Relaxed crystal structures

Nb4P3N (P63/mmc), relaxed in r2SCAN+rVV10:
{"group": "P6_3/mmc", "cell": {"a": 3.225, "c": 25.599}, "sites": [["Nb", "4f", "1/3", "2/3", 0.0518], ["Nb", "4f", "1/3", "2/3", 0.1838], ["P", "2b", 0, 0, 0.25], ["P", "4e", 0, 0, 0.1177], ["N", "2a", 0, 0, 0]]}

Nb4P3N (Imm2), relaxed in r2SCAN+rVV10:
{"group": "Imm2", "cell": {"a": 3.271, "b": 8.088, "c": 8.8}, "sites": [["Nb", "4d", 0, 0.2809, 0], ["Nb", "2b", 0, 0.5, 0.6609], ["Nb", "2b", 0, 0.5, 0.3244], ["P", "2a", 0, 0, 0.5965], ["P", "4d", 0, 0.1993, 0.2841], ["N", "2a", 0, 0, -0.0067]]}

Nb4P3N (P63/mmc), relaxed in r2SCAN+rVV10:
{"group": "P6_3/mmc", "cell": {"a": 3.335, "c": 24.335}, "sites": [["Nb", "4f", "1/3", "2/3", 0.0439], ["Nb", "4f", "1/3", "2/3", 0.1817], ["P", "2d", "2/3", "1/3", 0.25], ["P", "4f", "2/3", "1/3", 0.1163], ["N", "2a", 0, 0, 0]]}

Nb4P3N (Pmm2), relaxed in r2SCAN+rVV10:
{"group": "Pmm2", "cell": {"a": 3.169, "b": 3.262, "c": 11.324}, "sites": [["Nb", "1a", 0, 0, 0], ["N", "1c", 0.5, 0, 0.1469], ["Nb", "1b", 0, 0.5, 0.216], ["P", "1a", 0, 0, 0.3859], ["Nb", "1d", 0.5, 0.5, 0.4758], ["P", "1b", 0, 0.5, 0.6479], ["Nb", "1c", 0.5, 0, 0.7378], ["P", "1d", 0.5, 0.5, 0.9074]]}

Nb4P3N (P63/mmc), relaxed in r2SCAN+rVV10:
{"group": "P6_3/mmc", "cell": {"a": 3.287, "c": 49.636}, "sites": [["Nb", "2a", 0, 0, 0], ["N", "4f", "2/3", "1/3", 0.0234], ["Nb", "4f", "1/3", "2/3", 0.0474], ["P", "4e", 0, 0, 0.0823], ["Nb", "4f", "1/3", "2/3", 0.1149], ["P", "4e", 0, 0, 0.1489], ["Nb", "4f", "1/3", "2/3", 0.1825], ["P", "4e", 0, 0, 0.2163], ["Nb", "2c", "1/3", "2/3", 0.25]]}

Nb4P3N (P-6m2), relaxed in r2SCAN+rVV10:
{"group": "P-6m2", "cell": {"a": 3.326, "c": 24.462}, "sites": [["P", "1e", "2/3", "1/3", 0], ["Nb", "2h", "1/3", "2/3", 0.0707], ["N", "2g", 0, 0, 0.1152], ["Nb", "2i", "2/3", "1/3", 0.1585], ["P", "2h", "1/3", "2/3", 0.2309], ["Nb", "2i", "2/3", "1/3", 0.296], ["P", "2h", "1/3", "2/3", 0.3646], ["Nb", "2i", "2/3", "1/3", 0.432], ["P", "1d", "1/3", "2/3", 0.5]]}

Nb4P3N (R-3m), relaxed in r2SCAN+rVV10:
{"group": "R-3m", "cell": {"a": 3.356, "c": 36.19}, "sites": [["N", "3a", 0, 0, 0], ["Nb", "6c", 0, 0, 0.3041], ["P", "6c", 0, 0, 0.411], ["Nb", "6c", 0, 0, 0.2123], ["P", "3b", 0, 0, 0.5]]}

NbP (P63/mmc), relaxed in r2SCAN+rVV10:
{"group": "P6_3/mmc", "cell": {"a": 3.427, "c": 6.323}, "sites": [["P", "2a", 0, 0, 0], ["Nb", "2c", "1/3", "2/3", 0.25]]}

Nb4P3N (P63/mmc), no spin, relaxed in r2SCAN+rVV10:
{"group": "P6_3/mmc", "cell": {"a": 3.336, "c": 24.323}, "sites": [["Nb", "4f", "1/3", "2/3", 0.5438], ["Nb", "4f", "1/3", "2/3", 0.6817], ["P", "2c", "1/3", "2/3", 0.25], ["P", "4f", "1/3", "2/3", 0.1163], ["N", "2a", 0, 0, 0]]}

Nb4P3N (P63/mmc), relaxed in r2SCAN+rVV10:
{"group": "P6_3/mmc", "cell": {"a": 3.292, "c": 124.083}, "sites": [["N", "2a", 0, 0, 0], ["Nb", "4f", "2/3", "1/3", 0.0088], ["N", "4f", "1/3", "2/3", 0.0193], ["Nb", "4e", 0, 0, 0.0297], ["N", "4f", "2/3", "1/3", 0.0386], ["Nb", "4f", "1/3", "2/3", 0.0473], ["P", "4e", 0, 0, 0.0616], ["Nb", "4f", "1/3", "2/3", 0.0745], ["P", "4e", 0, 0, 0.0881], ["Nb", "4f", "1/3", "2/3", 0.1015], ["P", "4e", 0, 0, 0.115], ["Nb", "4f", "1/3", "2/3", 0.1285], ["P", "4e", 0, 0, 0.142], ["Nb", "4f", "1/3", "2/3", 0.1555], ["P", "4e", 0, 0, 0.169], ["Nb", "4f", "1/3", "2/3", 0.1825], ["P", "4e", 0, 0, 0.196], ["Nb", "4f", "1/3", "2/3", 0.2095], ["P", "4e", 0, 0, 0.223], ["Nb", "4f", "1/3", "2/3", 0.2365], ["P", "2b", 0, 0, 0.25]]}

Nb4P3N (P-6m2), relaxed in r2SCAN+rVV10:
{"group": "P-6m2", "cell": {"a": 3.297, "c": 37.25}, "sites": [["N", "1e", "2/3", "1/3", 0], ["Nb", "2h", "1/3", "2/3", 0.0369], ["N", "2g", 0, 0, 0.0663], ["Nb", "2i", "2/3", "1/3", 0.0948], ["P", "2h", "1/3", "2/3", 0.1425], ["Nb", "2i", "2/3", "1/3", 0.1856], ["P", "2h", "1/3", "2/3", 0.2309], ["Nb", "2i", "2/3", "1/3", 0.2755], ["P", "2h", "1/3", "2/3", 0.3204], ["Nb", "2i", "2/3", "1/3", 0.3653], ["P", "2h", "1/3", "2/3", 0.4102], ["Nb", "2i", "2/3", "1/3", 0.4551], ["P", "1d", "1/3", "2/3", 0.5]]}

Nb4P3N (P-31m), relaxed in r2SCAN+rVV10:
{"group": "P-31m", "cell": {"a": 5.635, "c": 34.199}, "sites": [["Nb", "2c", "1/3", "2/3", 0], ["N", "6k", 0.3463, 0, 0.0345], ["Nb", "6k", 0.6762, 0, 0.0712], ["P", "6k", 0.3379, 0, 0.1209], ["Nb", "6k", 0.6679, 0, 0.1697], ["P", "6k", 0.3335, 0, 0.219], ["Nb", "6k", 0.6667, 0, 0.2683], ["P", "6k", 0.3333, 0, 0.3175], ["Nb", "6k", 0.6668, 0, 0.3671], ["P", "6k", 0.3322, 0, 0.4155], ["Nb", "6k", 0.6636, 0, 0.4659], ["N", "2d", "1/3", "2/3", 0.5]]}

Nb4P3N (C2/m), relaxed in r2SCAN+rVV10:
{"group": "C2/m", "cell": {"a": 5.672, "b": 9.846, "c": 33.907, "beta": 93.35}, "sites": [["Nb", "4g", 0, 0.3393, 0], ["N", "4i", 0.3475, 0, 0.034], ["N", "8j", 0.3357, 0.3232, 0.0358], ["Nb", "4i", 0.7117, 0, 0.0682], ["Nb", "8j", 0.6684, 0.3511, 0.0681], ["P", "4i", 0.0349, 0, 0.121], ["P", "8j", 0.0346, 0.3334, 0.1191], ["Nb", "4i", 0.7151, 0, 0.1679], ["Nb", "8j", 0.7186, 0.3318, 0.1678], ["P", "4i", 0.0684, 0, 0.2177], ["P", "8j", 0.0684, 0.3333, 0.2177], ["Nb", "4i", 0.7521, 0, 0.2672], ["Nb", "8j", 0.7522, 0.3334, 0.2672], ["P", "4i", 0.103, 0, 0.3166], ["P", "8j", 0.103, 0.3333, 0.3166], ["Nb", "4i", 0.7869, 0, 0.3665], ["Nb", "8j", 0.7868, 0.3334, 0.3665], ["P", "4i", 0.1387, 0, 0.4151], ["P", "8j", 0.1368, 0.334, 0.4151], ["Nb", "4i", 0.825, 0, 0.4659], ["Nb", "8j", 0.8201, 0.3317, 0.4659], ["N", "4h", 0, 0.1666, 0.5]]}

Nb4P3N (R3m), relaxed in r2SCAN+rVV10:
{"group": "R3m", "cell": {"a": 3.285, "c": 37.325}, "sites": [["N", "3a", 0, 0, 0], ["Nb", "3a", 0, 0, 0.3633], ["P", "3a", 0, 0, 0.7437], ["Nb", "3a", 0, 0, 0.4536], ["P", "3a", 0, 0, 0.8323], ["Nb", "3a", 0, 0, 0.5436], ["P", "3a", 0, 0, 0.921], ["Nb", "3a", 0, 0, 0.6344]]}

Nb4P3N (R3m), relaxed in r2SCAN+rVV10:
{"group": "R3m", "cell": {"a": 3.279, "c": 74.834}, "sites": [["Nb", "3a", 0, 0, 0], ["Nb", "3a", 0, 0, 0.0445], ["Nb", "3a", 0, 0, 0.0893], ["Nb", "3a", 0, 0, 0.1341], ["Nb", "3a", 0, 0, 0.179], ["Nb", "3a", 0, 0, 0.2238], ["Nb", "3a", 0, 0, 0.269], ["Nb", "3a", 0, 0, 0.6319], ["P", "3a", 0, 0, 0.3556], ["P", "3a", 0, 0, 0.4002], ["P", "3a", 0, 0, 0.445], ["P", "3a", 0, 0, 0.4898], ["P", "3a", 0, 0, 0.5345], ["P", "3a", 0, 0, 0.5788], ["N", "3a", 0, 0, 0.3156], ["N", "3a", 0, 0, 0.9508]]}
